Relaxed structures: Fm-3m Pt(100) on I4/mmm Ca4As2O(001)

5 cells of Pt(100) on 2 of Ca4As2O(001), with [031] along [1-10]; the film is strained by +3.0% and +3.0% in the plane and −5.1% along its normal. The learned potential PET-MAD placed the film on the substrate, for up to three pairs of terminations. DFT then relaxed up to 6 Å on each side of the interface, with the rest of the substrate held and the rest of the film rigid, and the same atoms of each slab alone.

The strained slab of Fm-3m Pt(100) alone (Pt30), relaxed in r2SCAN+rVV10:
30
Lattice="4.5304 4.5304 0 -4.5304 4.5304 0 0 0 22.4" pbc="T T F"
Pt 0.923 2.711 6.613
Pt -1.794 3.617 6.613
Pt -4.513 4.523 6.613
Pt 1.829 5.429 6.613
Pt -0.888 6.335 6.613
Pt -0.889 1.804 8.428
Pt 2.735 3.616 8.428
Pt 0.017 4.522 8.429
Pt -2.701 5.429 8.428
Pt 0.923 7.241 8.428
Pt 0.922 2.71 10.278
Pt -1.796 3.616 10.278
Pt -4.514 4.522 10.278
Pt 1.828 5.428 10.278
Pt -0.89 6.334 10.278
Pt -0.89 1.804 12.133
Pt 2.734 3.616 12.133
Pt 0.016 4.522 12.133
Pt -2.703 5.428 12.133
Pt 0.922 7.24 12.133
Pt 0.924 2.711 13.997
Pt -1.794 3.617 13.997
Pt -4.512 4.523 13.997
Pt 1.83 5.429 13.997
Pt -0.888 6.335 13.997
Pt -0.887 1.806 15.815
Pt 2.737 3.618 15.815
Pt 0.019 4.524 15.815
Pt -2.699 5.43 15.815
Pt 0.925 7.242 15.815
